Relaxed point defects in Al2MgGeP4 (Pmn21)

Each is one defect in a periodic cell, named by the atoms that it adds and removes. Nearby atoms may have rearranged, and its site needn't be the most stable one. Unless it was free, the lattice is the bulk crystal's, which may come from another functional.

Mg in place of one Al atom (Al39Ge20Mg21P80, charge -1), relaxed in r2SCAN:
160
Lattice="15.81 0 0 7.905 -6.7189 -12.8303 7.905 13.4379 -6.4151" pbc="T T T"
P 13.934 2.268 -16.87
P 17.686 2.272 -16.871
P 21.841 2.267 -16.869
P 25.591 2.261 -16.867
P 19.774 5.417 -16.912
P 27.674 5.42 -16.907
P 15.818 5.681 -16.719
P 23.72 5.67 -16.722
Mg 19.762 1.085 -16.056
Mg 19.755 7.802 -16.054
Mg 27.679 7.806 -16.059
Mg 27.669 1.076 -16.044
Ge 15.81 1.188 -16.039
Ge 23.709 1.178 -16.038
Al 13.868 4.487 -16.047
Al 17.774 4.489 -16.05
Al 21.758 4.481 -16.042
Al 25.678 4.477 -16.045
Ge 15.82 7.92 -16.006
Ge 23.713 7.912 -16.041
P 13.729 -2.279 -13.663
P 17.884 -2.267 -13.659
P 21.638 -2.271 -13.663
P 9.98 -2.152 -13.705
P 15.816 1.299 -13.697
P 23.712 1.313 -13.699
P 13.742 4.469 -13.667
P 17.892 4.452 -13.666
P 21.638 4.457 -13.662
P 25.795 4.452 -13.666
P 15.793 8.009 -13.665
P 23.712 8.016 -13.698
P 11.888 1.086 -13.507
P 19.767 1.055 -13.517
P 11.851 7.776 -13.515
P 19.765 7.771 -13.507
Mg 9.917 -4.487 -12.851
Al 21.708 -4.5 -12.851
Ge 11.85 -1.164 -12.856
Mg 15.798 -1.088 -12.851
Al 13.833 -4.51 -12.847
Al 17.806 -4.481 -12.831
Ge 19.767 -1.187 -12.839
Mg 23.723 -1.072 -12.846
Al 17.81 2.24 -12.838
Al 21.723 2.247 -12.837
Al 25.719 2.237 -12.839
Al 13.832 2.262 -12.834
Ge 11.86 5.537 -12.838
Ge 19.764 5.538 -12.831
Mg 15.818 5.635 -12.84
Mg 23.718 5.636 -12.849
Al 13.811 8.955 -12.821
Al 17.799 8.965 -12.843
Al 21.721 8.959 -12.831
Al 25.704 8.959 -12.831
P 13.936 -4.451 -10.461
P 21.845 -4.458 -10.462
P 17.691 -4.449 -10.453
P 11.849 -1.3 -10.506
P 19.764 -1.294 -10.496
P 9.78 2.269 -10.459
P 13.937 2.273 -10.455
P 17.688 2.268 -10.461
P 21.84 2.269 -10.459
P 11.86 5.424 -10.496
P 19.764 5.417 -10.49
P 17.687 8.989 -10.459
P 21.842 8.986 -10.453
P 25.593 8.989 -10.452
P 9.779 -4.452 -10.358
P 13.932 8.985 -10.447
P 7.908 -1.057 -10.3
P 15.809 -1.05 -10.308
P 15.816 5.663 -10.304
P 23.72 5.668 -10.309
Mg 11.857 1.071 -9.653
Al 9.867 -2.255 -9.602
Al 21.758 -2.251 -9.635
Al 13.839 -2.237 -9.64
Al 17.771 -2.237 -9.631
Mg 19.763 1.083 -9.638
Ge 7.904 1.179 -9.629
Ge 15.811 1.189 -9.626
Al 9.868 4.477 -9.629
Al 13.852 4.484 -9.628
Al 17.772 4.473 -9.621
Al 21.76 4.479 -9.629
Mg 11.858 7.802 -9.632
Mg 19.763 7.802 -9.645
Ge 15.814 7.904 -9.625
Ge 23.717 7.906 -9.622
Al 9.865 11.205 -9.622
Al 13.856 11.196 -9.617
Al 17.773 11.2 -9.625
Al 21.772 11.2 -9.623
P 5.827 -2.275 -7.253
P 13.727 -2.27 -7.258
P 17.89 -2.27 -7.254
P 7.902 1.298 -7.289
P 15.809 1.297 -7.287
P 21.642 4.449 -7.255
P 13.729 4.45 -7.256
P 7.912 8.016 -7.28
P 15.828 7.989 -7.285
P 9.978 -2.246 -7.222
P 9.978 4.444 -7.25
P 17.896 4.431 -7.247
P 13.765 11.116 -7.245
P 10.004 11.175 -7.246
P 17.891 11.159 -7.246
P 21.644 11.159 -7.246
P 11.853 1.048 -7.111
P 19.759 1.048 -7.099
P 11.861 7.76 -7.094
P 19.768 7.765 -7.107
Ge 11.861 -1.184 -6.406
Ge 19.767 -1.193 -6.417
Mg 7.895 -1.078 -6.426
Mg 15.808 -1.09 -6.447
Al 5.912 2.237 -6.422
Al 9.898 2.233 -6.42
Al 13.809 2.239 -6.434
Al 17.801 2.228 -6.392
Ge 11.854 5.525 -6.418
Ge 19.767 5.528 -6.423
Mg 7.906 5.635 -6.43
Mg 15.817 5.615 -6.441
Al 13.836 8.924 -6.416
Al 17.81 8.947 -6.415
Al 9.908 8.967 -6.42
Al 21.723 8.953 -6.418
Ge 11.912 12.236 -6.431
Ge 19.767 12.249 -6.421
Mg 7.912 12.37 -6.438
Mg 15.813 12.354 -6.437
P 3.958 -1.303 -4.08
P 11.868 -1.293 -4.065
P 13.917 2.276 -4.071
P 11.854 5.423 -4.077
P 19.768 5.421 -4.091
P 6.03 2.272 -4.049
P 9.783 2.27 -4.045
P 17.666 2.27 -4.022
P 15.814 -1.06 -3.919
P 7.906 -1.048 -3.887
P 7.905 5.668 -3.891
P 15.798 5.668 -3.913
Mg 3.951 1.081 -3.221
Mg 11.86 1.09 -3.217
Ge 7.905 1.192 -3.208
Ge 15.769 1.176 -3.212
Al 5.944 4.478 -3.205
Al 9.863 4.479 -3.208
Al 13.849 4.476 -3.212
Al 17.768 4.503 -3.208
P 7.931 1.297 -0.871
P 15.716 1.258 -0.915
P 4.064 0.981 -0.722
P 11.835 1.05 -0.68
